Relaxed structures: Mg3Al2Se6

In Mg3Al2Se6, one Mg atom in 9 was replaced by Cu or Zn. All runs used one cell of 33 atoms, in which the atoms and the lattice relaxed.

Cu substituting for Mg in Mg3Al2Se6 (R3), 1 in 9, spin-polarized, relaxed in r2SCAN (VASP):
33
Lattice="-7.1322 -0.0097 -0.0283 3.5745 6.1737 0.0157 -0.0779 -0.0047 -19.5832" pbc="T T T"
Mg -4.701 4.223 -19.577
Se -3.617 2.035 -18.765
Se -0.061 4.11 -18.815
Se -7.186 0.007 -18.57
Al -3.632 2.034 -16.364
Al -0.077 4.102 -16.398
Se -1.356 2.225 -15.6
Se 2.2 3.942 -15.625
Se -1.051 6.152 -15.591
Mg -4.781 3.954 -13.076
Mg -4.729 0.103 -13.012
Mg -1.42 2.085 -13.009
Se -0.059 4.1 -12.169
Se 3.483 6.154 -12.24
Se -3.657 2.065 -11.968
Al -0.084 4.086 -9.762
Al 3.476 6.148 -9.817
Se -1.105 2.021 -9.075
Se -1.373 5.999 -9.1
Se 2.193 4.269 -8.964
Cu 2.315 4.209 -6.583
Mg -1.118 2.095 -6.488
Mg -1.12 6.121 -6.527
Se -3.597 2.155 -5.796
Se 0.158 4.113 -5.739
Se -3.547 6.094 -5.735
Al -3.567 2.062 -3.407
Al -3.55 6.139 -3.352
Se -4.82 0.137 -2.643
Se -1.272 1.905 -2.636
Se -4.559 4.095 -2.572
Mg -4.886 0.022 -0.052
Mg -1.114 1.919 -0.043

Cu substituting for Mg in Mg3Al2Se6 (R3), 1 in 9, spin-polarized, relaxed in PBEsol (VASP):
33
Lattice="-7.1108 -0.0169 -0.0351 3.5701 6.1536 0.0086 -0.097 0.0287 -19.4336" pbc="T T T"
Mg -4.688 4.253 -19.426
Se -3.616 2.047 -18.657
Se -0.074 4.124 -18.689
Se -7.174 0.041 -18.36
Al -3.637 2.05 -16.251
Al -0.098 4.117 -16.27
Se -4.681 0.012 -15.495
Se -1.349 2.201 -15.496
Se 2.205 4.006 -15.539
Mg -4.766 3.952 -12.997
Mg -4.721 0.151 -12.893
Mg -1.453 2.111 -12.901
Se 3.461 6.165 -12.166
Se -0.065 4.114 -12.097
Se -3.665 2.102 -11.79
Al -0.09 4.087 -9.683
Al 3.454 6.143 -9.742
Se -1.352 6.038 -9.061
Se -1.166 2.034 -9.021
Se 2.199 4.235 -8.895
Cu 2.326 4.19 -6.529
Mg -1.093 6.082 -6.483
Mg -1.112 2.103 -6.429
Se -3.604 2.165 -5.775
Se 0.186 4.095 -5.655
Se -3.537 6.049 -5.744
Al -3.564 2.048 -3.384
Al -3.541 6.1 -3.355
Se -4.786 0.076 -2.664
Se -1.243 1.937 -2.656
Se -4.601 4.077 -2.573
Mg -4.889 0.009 -0.071
Mg -1.09 1.892 -0.062

Zn substituting for Mg in Mg3Al2Se6 (R3), 1 in 9, relaxed in r2SCAN (VASP):
33
Lattice="-7.1159 0.0006 0.0148 3.5574 6.1654 0.0032 0.0405 -0.0335 -19.6539" pbc="T T T"
Mg -4.604 4.203 -19.621
Se 0.028 4.086 -18.884
Se -3.519 2.022 -18.802
Se 0.041 -0.01 -18.607
Al 0.03 4.075 -16.466
Al -3.52 2.014 -16.401
Se -1.237 2.194 -15.66
Se 2.304 3.911 -15.687
Se -0.953 6.117 -15.654
Mg -4.6 0.077 -13.067
Mg -1.295 2.051 -13.07
Mg -4.652 3.926 -13.089
Se -3.521 6.121 -12.283
Se 0.053 4.072 -12.222
Se -3.519 2.024 -12.017
Al -3.512 6.118 -9.863
Al 0.052 4.064 -9.82
Se -0.955 2.001 -9.107
Se 2.342 4.219 -9.066
Se -1.237 5.966 -9.101
Zn 2.187 4.18 -6.597
Mg -1.074 2.173 -6.529
Mg -1.119 6.043 -6.519
Se -3.592 2.146 -5.816
Se 3.531 6.109 -5.742
Se 0.092 4.12 -5.512
Al -3.598 2.085 -3.398
Al 3.518 6.159 -3.34
Se -4.862 0.188 -2.612
Se -1.322 1.899 -2.617
Se -4.576 4.109 -2.549
Mg -4.905 0.042 -0.021
Mg -1.145 1.92 -0.027

Zn substituting for Mg in Mg3Al2Se6 (R3), 1 in 9, relaxed in PBEsol (VASP):
33
Lattice="-7.0937 -0.0004 0.0128 3.5472 6.1466 0.0048 0.0353 -0.0355 -19.5217" pbc="T T T"
Mg -4.583 4.209 -19.48
Se 0.021 4.073 -18.77
Se -3.512 2.011 -18.702
Se 0.038 -0.006 -18.402
Al -3.516 2.003 -16.297
Al 0.02 4.059 -16.349
Se -1.221 2.142 -15.568
Se 2.316 3.936 -15.603
Se -1.006 6.099 -15.562
Mg -4.583 0.096 -12.974
Mg -1.321 2.044 -12.976
Mg -4.631 3.894 -13.006
Se 0.049 4.059 -12.16
Se -3.517 6.099 -12.211
Se -3.518 2.019 -11.853
Al 0.049 4.046 -9.753
Al -3.505 6.093 -9.788
Se -1.006 1.993 -9.061
Se -1.21 5.98 -9.052
Se 2.351 4.16 -9.009
Zn 2.177 4.165 -6.554
Mg -1.055 2.184 -6.479
Mg -1.095 6.007 -6.465
Se -3.581 2.149 -5.794
Se 3.521 6.081 -5.73
Se 0.118 4.105 -5.408
Al -3.59 2.081 -3.374
Al 3.504 6.138 -3.324
Se -4.827 0.143 -2.621
Se -1.294 1.934 -2.624
Se -4.611 4.1 -2.542
Mg -4.913 0.04 -0.028
Mg -1.128 1.897 -0.033
